Relaxed structures from a DFT study of GaCl3 adsorbed on bare Mo(110)

They can include metastable forms and reference structures, such as a clean host or a free molecule. Learned potentials proposed many of the starting structures, and made any amorphous part.

A slab (Cl3GaMo64), relaxed in r2SCAN+rVV10 with the first 32 atoms held:
68
Lattice="10.8912 0 0 -3.6304 10.2683 0 0 0 28" pbc="T T F"
Mo 0.908 1.284 5
Mo 3.63 1.284 5
Mo 6.353 1.284 5
Mo 9.076 1.284 5
Mo 0 3.851 5
Mo 2.723 3.851 5
Mo 5.446 3.851 5
Mo 8.168 3.851 5
Mo -0.908 6.418 5
Mo 1.815 6.418 5
Mo 4.538 6.418 5
Mo 7.261 6.418 5
Mo -1.815 8.985 5
Mo 0.908 8.985 5
Mo 3.63 8.985 5
Mo 6.353 8.985 5
Mo 0 0 7.223
Mo 2.723 0 7.223
Mo 5.446 0 7.223
Mo 8.168 0 7.223
Mo -0.908 2.567 7.223
Mo 1.815 2.567 7.223
Mo 4.538 2.567 7.223
Mo 7.261 2.567 7.223
Mo -1.815 5.134 7.223
Mo 0.908 5.134 7.223
Mo 3.63 5.134 7.223
Mo 6.353 5.134 7.223
Mo -2.723 7.701 7.223
Mo 0 7.701 7.223
Mo 2.723 7.701 7.223
Mo 5.446 7.701 7.223
Mo 3.641 1.298 9.446
Mo 6.35 1.285 9.446
Mo 1.833 6.428 9.437
Mo 4.535 6.438 9.439
Mo 7.251 6.394 9.418
Mo -1.815 8.985 9.449
Mo 0.897 1.271 9.465
Mo 9.08 1.27 9.452
Mo 8.178 3.843 9.453
Mo 0.005 3.854 9.467
Mo 2.722 3.864 9.459
Mo 5.438 3.855 9.46
Mo -0.906 6.41 9.462
Mo 0.904 8.988 9.458
Mo 3.631 8.992 9.453
Mo 6.362 8.975 9.464
Mo 5.421 0.002 11.589
Mo 8.157 0 11.586
Mo 10.829 0.014 11.634
Mo 4.627 2.528 11.631
Mo 1.901 2.557 11.621
Mo 7.243 2.564 11.572
Mo 0.86 5.145 11.635
Mo 6.369 5.129 11.555
Mo 3.578 5.152 11.609
Mo 8.997 5.193 11.621
Mo -2.708 7.668 11.593
Mo 0.069 7.679 11.568
Mo 2.728 7.681 11.593
Mo 5.429 7.699 11.562
Mo -0.897 10.251 11.635
Mo -0.899 2.55 11.667
Cl 3.442 3.566 13.55
Cl -0.649 4.49 13.602
Cl -2.229 9.135 13.555
Ga 0.621 1.596 13.76

A slab (Cl3GaMo64), relaxed in r2SCAN+rVV10 with the first 32 atoms held:
68
Lattice="10.8912 0 0 -3.6304 10.2683 0 0 0 28" pbc="T T F"
Mo 0.908 1.284 5
Mo 3.63 1.284 5
Mo 6.353 1.284 5
Mo 9.076 1.284 5
Mo 0 3.851 5
Mo 2.723 3.851 5
Mo 5.446 3.851 5
Mo 8.168 3.851 5
Mo -0.908 6.418 5
Mo 1.815 6.418 5
Mo 4.538 6.418 5
Mo 7.261 6.418 5
Mo -1.815 8.985 5
Mo 0.908 8.985 5
Mo 3.63 8.985 5
Mo 6.353 8.985 5
Mo 0 0 7.223
Mo 2.723 0 7.223
Mo 5.446 0 7.223
Mo 8.168 0 7.223
Mo -0.908 2.567 7.223
Mo 1.815 2.567 7.223
Mo 4.538 2.567 7.223
Mo 7.261 2.567 7.223
Mo -1.815 5.134 7.223
Mo 0.908 5.134 7.223
Mo 3.63 5.134 7.223
Mo 6.353 5.134 7.223
Mo -2.723 7.701 7.223
Mo 0 7.701 7.223
Mo 2.723 7.701 7.223
Mo 5.446 7.701 7.223
Mo 3.628 1.299 9.445
Mo 9.085 1.274 9.435
Mo 5.47 3.851 9.444
Mo 1.829 6.422 9.428
Mo 7.245 6.408 9.422
Mo 3.621 8.978 9.433
Mo 6.356 8.966 9.442
Mo 0.918 1.284 9.466
Mo 6.341 1.29 9.453
Mo 8.179 3.845 9.47
Mo 0.004 3.855 9.454
Mo 2.731 3.852 9.465
Mo -0.907 6.421 9.48
Mo 4.54 6.412 9.456
Mo -1.827 8.977 9.456
Mo 0.889 8.993 9.477
Mo 10.8 0.063 11.645
Mo 4.568 2.544 11.619
Mo 7.24 2.53 11.636
Mo 1.826 2.558 11.593
Mo 0.948 5.127 11.626
Mo 3.609 5.146 11.572
Mo 6.359 5.118 11.583
Mo 8.988 5.19 11.593
Mo 0.084 7.675 11.601
Mo 2.72 7.699 11.578
Mo 5.498 7.682 11.585
Mo 8.145 7.725 11.614
Mo 1.861 10.237 11.576
Mo 4.504 10.21 11.573
Mo 2.715 0.014 11.679
Mo -0.871 2.599 11.667
Cl -0.545 4.418 13.524
Cl -1.281 8.505 13.524
Ga 9.037 1.148 13.572
Cl 3.131 1.747 13.569

A slab (Cl3GaMo64), relaxed in r2SCAN+rVV10 with the first 32 atoms held:
68
Lattice="10.8912 0 0 -3.6304 10.2683 0 0 0 28" pbc="T T F"
Mo 0.908 1.284 5
Mo 3.63 1.284 5
Mo 6.353 1.284 5
Mo 9.076 1.284 5
Mo 0 3.851 5
Mo 2.723 3.851 5
Mo 5.446 3.851 5
Mo 8.168 3.851 5
Mo -0.908 6.418 5
Mo 1.815 6.418 5
Mo 4.538 6.418 5
Mo 7.261 6.418 5
Mo -1.815 8.985 5
Mo 0.908 8.985 5
Mo 3.63 8.985 5
Mo 6.353 8.985 5
Mo 0 0 7.223
Mo 2.723 0 7.223
Mo 5.446 0 7.223
Mo 8.168 0 7.223
Mo -0.908 2.567 7.223
Mo 1.815 2.567 7.223
Mo 4.538 2.567 7.223
Mo 7.261 2.567 7.223
Mo -1.815 5.134 7.223
Mo 0.908 5.134 7.223
Mo 3.63 5.134 7.223
Mo 6.353 5.134 7.223
Mo -2.723 7.701 7.223
Mo 0 7.701 7.223
Mo 2.723 7.701 7.223
Mo 5.446 7.701 7.223
Mo 3.635 1.301 9.42
Mo 9.094 1.285 9.433
Mo -0.01 3.837 9.422
Mo 2.723 3.84 9.446
Mo 1.817 6.405 9.431
Mo 7.244 6.409 9.425
Mo 0.919 1.276 9.464
Mo 6.361 1.283 9.467
Mo 5.433 3.857 9.452
Mo 8.164 3.85 9.459
Mo -0.921 6.427 9.463
Mo 4.536 6.422 9.458
Mo -1.802 8.98 9.47
Mo 0.908 8.989 9.473
Mo 3.632 8.993 9.452
Mo 6.36 8.986 9.465
Mo 2.74 0.006 11.628
Mo 10.795 0.045 11.602
Mo 5.372 0.072 11.613
Mo 1.84 2.547 11.592
Mo -0.898 2.574 11.57
Mo 4.535 2.58 11.578
Mo 7.257 2.586 11.57
Mo 0.87 5.101 11.566
Mo 6.343 5.141 11.591
Mo 9.075 5.132 11.58
Mo 3.626 5.16 11.647
Mo 5.546 7.645 11.594
Mo 2.754 7.74 11.648
Mo 8.159 7.706 11.628
Mo 4.568 10.242 11.618
Mo 0.069 7.626 11.669
Cl -1.313 8.633 13.517
Cl 3.102 9.466 13.511
Ga 1.871 6.202 13.619
Cl 1.886 6.575 15.726

A slab (Cl3GaMo64), relaxed in rev-vdW-DF2 with the first 32 atoms held:
68
Lattice="10.9054 0 0 -3.6351 10.2817 0 0 0 28.0364" pbc="T T F"
Mo 0.909 1.286 5.007
Mo 3.635 1.286 5.007
Mo 6.361 1.286 5.007
Mo 9.088 1.286 5.007
Mo 0 3.856 5.007
Mo 2.727 3.856 5.007
Mo 5.453 3.856 5.007
Mo 8.179 3.856 5.007
Mo -0.909 6.426 5.007
Mo 1.817 6.426 5.007
Mo 4.544 6.426 5.007
Mo 7.27 6.426 5.007
Mo -1.817 8.997 5.007
Mo 0.909 8.997 5.007
Mo 3.635 8.997 5.007
Mo 6.361 8.997 5.007
Mo 0 0 7.232
Mo 2.727 0 7.232
Mo 5.453 0 7.232
Mo 8.179 0 7.232
Mo -0.909 2.57 7.232
Mo 1.817 2.57 7.232
Mo 4.544 2.57 7.232
Mo 7.27 2.57 7.232
Mo -1.817 5.141 7.232
Mo 0.909 5.141 7.232
Mo 3.635 5.141 7.232
Mo 6.361 5.141 7.232
Mo -2.727 7.711 7.232
Mo 0 7.711 7.232
Mo 2.727 7.711 7.232
Mo 5.453 7.711 7.232
Mo 9.096 1.277 9.445
Mo 1.832 6.428 9.439
Mo 7.254 6.418 9.436
Mo 3.628 8.992 9.446
Mo 0.92 1.284 9.474
Mo 3.633 1.3 9.456
Mo 6.348 1.293 9.463
Mo 8.189 3.85 9.481
Mo 0.002 3.856 9.466
Mo 2.735 3.857 9.476
Mo 5.476 3.855 9.456
Mo -0.91 6.429 9.492
Mo 4.546 6.422 9.468
Mo -1.827 8.989 9.47
Mo 0.889 9.005 9.487
Mo 6.366 8.976 9.452
Mo 10.816 0.062 11.643
Mo 4.576 2.542 11.636
Mo 7.251 2.535 11.642
Mo 1.82 2.568 11.598
Mo 0.945 5.125 11.643
Mo 6.364 5.127 11.601
Mo 3.616 5.156 11.586
Mo 8.995 5.197 11.605
Mo 0.092 7.677 11.612
Mo 2.729 7.711 11.596
Mo 5.504 7.694 11.601
Mo 8.152 7.741 11.634
Mo 4.515 10.233 11.592
Mo 1.864 10.251 11.587
Mo 2.722 0.013 11.69
Mo -0.874 2.6 11.679
Cl -0.568 4.423 13.549
Cl -1.257 8.502 13.542
Cl 3.102 1.774 13.587
Ga 9.055 1.138 13.65

A slab (Cl3GaMo64), relaxed in vdW-DF2 with the first 32 atoms held:
68
Lattice="11.1831 0 0 -3.7277 10.5435 0 0 0 28.7504" pbc="T T F"
Mo 0.932 1.318 5.134
Mo 3.727 1.318 5.134
Mo 6.523 1.318 5.134
Mo 9.319 1.318 5.134
Mo 0 3.954 5.134
Mo 2.796 3.954 5.134
Mo 5.592 3.954 5.134
Mo 8.387 3.954 5.134
Mo -0.932 6.59 5.134
Mo 1.864 6.59 5.134
Mo 4.66 6.59 5.134
Mo 7.456 6.59 5.134
Mo -1.864 9.226 5.134
Mo 0.932 9.226 5.134
Mo 3.727 9.226 5.134
Mo 6.523 9.226 5.134
Mo 0 0 7.417
Mo 2.796 0 7.417
Mo 5.592 0 7.417
Mo 8.387 0 7.417
Mo -0.932 2.636 7.417
Mo 1.864 2.636 7.417
Mo 4.66 2.636 7.417
Mo 7.456 2.636 7.417
Mo -1.864 5.272 7.417
Mo 0.932 5.272 7.417
Mo 3.727 5.272 7.417
Mo 6.523 5.272 7.417
Mo -2.796 7.907 7.417
Mo 0 7.907 7.417
Mo 2.796 7.907 7.417
Mo 5.592 7.907 7.417
Mo 0.942 1.321 9.71
Mo 3.724 1.332 9.707
Mo 6.511 1.326 9.706
Mo 9.329 1.314 9.694
Mo 0.003 3.956 9.715
Mo 2.803 3.954 9.719
Mo 5.613 3.953 9.701
Mo 8.397 3.951 9.724
Mo -0.933 6.593 9.74
Mo 1.877 6.59 9.68
Mo 4.66 6.585 9.711
Mo 7.44 6.585 9.678
Mo -1.872 9.22 9.725
Mo 0.915 9.231 9.728
Mo 3.725 9.223 9.691
Mo 6.527 9.206 9.694
Mo 11.082 0.069 11.93
Mo 1.861 2.634 11.892
Mo 4.708 2.608 11.941
Mo 7.425 2.601 11.929
Mo 0.986 5.256 11.942
Mo 3.701 5.3 11.877
Mo 6.529 5.254 11.897
Mo 9.209 5.329 11.899
Mo 0.117 7.873 11.905
Mo 2.796 7.918 11.895
Mo 5.654 7.884 11.895
Mo 8.339 7.934 11.94
Mo 1.916 10.516 11.874
Mo 4.63 10.5 11.905
Mo 2.784 0.016 11.963
Mo -0.893 2.642 11.973
Cl -0.592 4.601 13.942
Cl -1.263 8.673 13.927
Cl 3.165 1.887 13.985
Ga 9.289 1.148 14.065
